Relaxed crystal structures

Li4Cr3Ti3Nb2O16 (Cm), relaxed in r2SCAN+U:
{"group": "Cm", "cell": {"a": 10.291, "b": 5.949, "c": 9.563, "beta": 89.37}, "sites": [["Li", "2a", 0, 0, 0], ["Li", "2a", -0.0031, 0, 0.4975], ["Li", "2a", 0.3381, 0, 0.9102], ["Li", "2a", 0.6715, 0, 0.4059], ["Cr", "2a", 0.8316, 0, 0.7206], ["Cr", "4b", 0.4176, 0.2447, 0.2208], ["Ti", "2a", 0.1731, 0, 0.2254], ["Ti", "4b", 0.0873, 0.2553, 0.7237], ["Nb", "2a", 0.3352, 0, 0.4969], ["Nb", "2a", 0.6697, 0, 0.9997], ["O", "2a", 0.0005, 0, 0.813], ["O", "2a", 0.002, 0, 0.3124], ["O", "2a", 0.17, 0, 0.5946], ["O", "2a", 0.3362, 0, 0.1153], ["O", "2a", 0.4834, 0, 0.3437], ["O", "2a", 0.5226, 0, 0.8552], ["O", "2a", 0.6693, 0, 0.6146], ["O", "2a", 0.8356, 0, 0.1033], ["O", "4b", 0.0846, 0.2532, 0.0984], ["O", "4b", 0.2474, 0.2827, 0.8491], ["O", "4b", 0.2677, 0.2263, 0.35], ["O", "4b", 0.4161, 0.2503, 0.6001]]}

Li4CrTiO6 (C2), relaxed in r2SCAN+U:
{"group": "C2", "cell": {"a": 5.035, "b": 8.612, "c": 5.066, "beta": 110.11}, "sites": [["Li", "2a", 0, 0, 0], ["Li", "2a", 0, 0.3196, 0], ["Li", "2a", 0, 0.6767, 0], ["Li", "2b", 0, 0.1659, 0.5], ["Cr", "2b", 0, 0.8339, 0.5], ["Ti", "2b", 0, 0.4942, 0.5], ["O", "4c", 0.2189, 0.6664, 0.7278], ["O", "4c", 0.2532, 0.4814, 0.2747], ["O", "4c", 0.2462, 0.8406, 0.2706]]}

Li2Cr3TiO8 (R-3m), relaxed in r2SCAN+U:
{"group": "R-3m", "cell": {"a": 5.853, "c": 14.255}, "sites": [["Li", "6c", 0, 0, 0.3743], ["Cr", "9d", 0.5, 0, 0.5], ["Ti", "3a", 0, 0, 0], ["O", "6c", 0, 0, 0.237], ["O", "18h", 0.15, 0.85, 0.0875]]}

Li2Cr3TiO8 (C2/m), relaxed in HSE06:
{"group": "C2/m", "cell": {"a": 10.004, "b": 5.905, "c": 5.82, "beta": 125.03}, "sites": [["Li", "4i", 0.3731, 0, 0.6283], ["Cr", "2a", 0, 0, 0], ["Cr", "4e", 0.25, 0.25, 0], ["Ti", "2c", 0, 0, 0.5], ["O", "4i", 0.2278, 0, 0.2033], ["O", "4i", 0.2356, 0, 0.7606], ["O", "8j", 0.0076, 0.2201, 0.7601]]}

Cr8O21 (P-1), relaxed in r2SCAN+U:
{"group": "P-1", "cell": {"a": 5.343, "b": 6.605, "c": 12.252, "alpha": 74.7, "beta": 89.04, "gamma": 77.05}, "sites": [["Cr", "2i", 0.1344, 0.3856, 0.2449], ["Cr", "2i", 0.2059, 0.166, 0.6012], ["Cr", "2i", 0.2362, 0.763, 0.0246], ["Cr", "2i", 0.3658, 0.6379, 0.5758], ["O", "1a", 0, 0, 0], ["O", "2i", 0.062, 0.7263, 0.4763], ["O", "2i", 0.1528, 0.5826, 0.703], ["O", "2i", 0.1156, 0.5503, 0.1061], ["O", "2i", 0.1485, 0.1429, 0.7288], ["O", "2i", 0.2373, 0.1447, 0.2455], ["O", "2i", 0.3353, 0.931, 0.5791], ["O", "2i", 0.3173, 0.7122, 0.9094], ["O", "2i", 0.3293, 0.4529, 0.3238], ["O", "2i", 0.4145, 0.3395, 0.5582], ["O", "2i", 0.4774, 0.7851, 0.087]]}

Li4Cr5Ti3O16 (Cm), relaxed in r2SCAN+U:
{"group": "Cm", "cell": {"a": 10.065, "b": 5.845, "c": 9.396, "beta": 90.22}, "sites": [["Li", "2a", 0, 0, 0], ["Li", "2a", 0.0064, 0, 0.5043], ["Li", "2a", 0.3335, 0, 0.6066], ["Li", "2a", 0.667, 0, 0.1026], ["Cr", "2a", 0.1699, 0, 0.2841], ["Cr", "2a", 0.3322, 0, 0.0116], ["Cr", "2a", 0.6636, 0, 0.5159], ["Cr", "4b", 0.0854, 0.2541, 0.7887], ["Ti", "2a", 0.8306, 0, 0.7815], ["Ti", "4b", 0.4151, 0.2475, 0.285], ["O", "2a", 0.1665, 0, 0.8927], ["O", "2a", 0.3366, 0, 0.3955], ["O", "2a", 0.4792, 0, 0.1581], ["O", "2a", 0.5218, 0, 0.664], ["O", "2a", 0.6707, 0, 0.8967], ["O", "2a", 0.835, 0, 0.3958], ["O", "2a", 0.9986, 0, 0.1853], ["O", "2a", 1.0007, 0, 0.6893], ["O", "4b", 0.0784, 0.2485, 0.3967], ["O", "4b", 0.2402, 0.2802, 0.6582], ["O", "4b", 0.2608, 0.2206, 0.1565], ["O", "4b", 0.4182, 0.2531, 0.8976]]}

LiCr3O8 (Pnnm), relaxed in r2SCAN+U:
{"group": "Pnnm", "cell": {"a": 6.235, "b": 8.21, "c": 5.453}, "sites": [["Li", "2a", 0, 0, 0], ["Cr", "2d", 0, 0.5, 0.5], ["Cr", "4g", 0.2326, 0.3534, 0], ["O", "4g", 0.0264, 0.2431, 0], ["O", "4g", 0.447, 0.2364, 0], ["O", "8h", 0.229, 0.4709, 0.253]]}

Li2CrO3 (C2/c), relaxed in r2SCAN+U:
{"group": "C2/c", "cell": {"a": 8.939, "b": 5.741, "c": 5.269, "beta": 118.68}, "sites": [["Li", "8f", 0.1606, 0.0792, 0.077], ["Cr", "4e", 0, 0.414, 0.25], ["O", "4e", 0, 0.1116, 0.25], ["O", "8f", 0.1495, 0.4321, 0.0682]]}

Li4CrO4 (Cmcm), relaxed in r2SCAN+U:
{"group": "Cmcm", "cell": {"a": 7.798, "b": 7.312, "c": 6.056}, "sites": [["Li", "8e", 0.1605, 0, 0], ["Li", "8g", 0.1476, 0.2733, 0.25], ["Cr", "4c", 0, 0.6603, 0.25], ["O", "8f", 0, 0.2039, 0.505], ["O", "8g", 0.1968, 0.5373, 0.25]]}

CrTiNbO6 (P42nm), relaxed in r2SCAN+U:
{"group": "P4_2nm", "cell": {"a": 4.634, "c": 8.995}, "sites": [["Cr", "2a", 0, 0, 0], ["Ti", "2a", 0, 0, 0.3311], ["Nb", "2a", 0, 0, 0.667], ["O", "4c", 0.1943, 0.1943, 0.1685], ["O", "4c", 0.1951, 0.1951, 0.499], ["O", "4c", 0.1984, 0.1984, 0.8318]]}

Li3Cr3TiO8 (R-3m), relaxed in r2SCAN+U:
{"group": "R-3m", "cell": {"a": 5.832, "c": 14.541}, "sites": [["Li", "9d", 0.5, 0, 0.5], ["Cr", "9e", 0.5, 0, 0], ["Ti", "3a", 0, 0, 0], ["O", "6c", 0, 0, 0.2588], ["O", "18h", 0.1623, 0.8377, 0.0725]]}
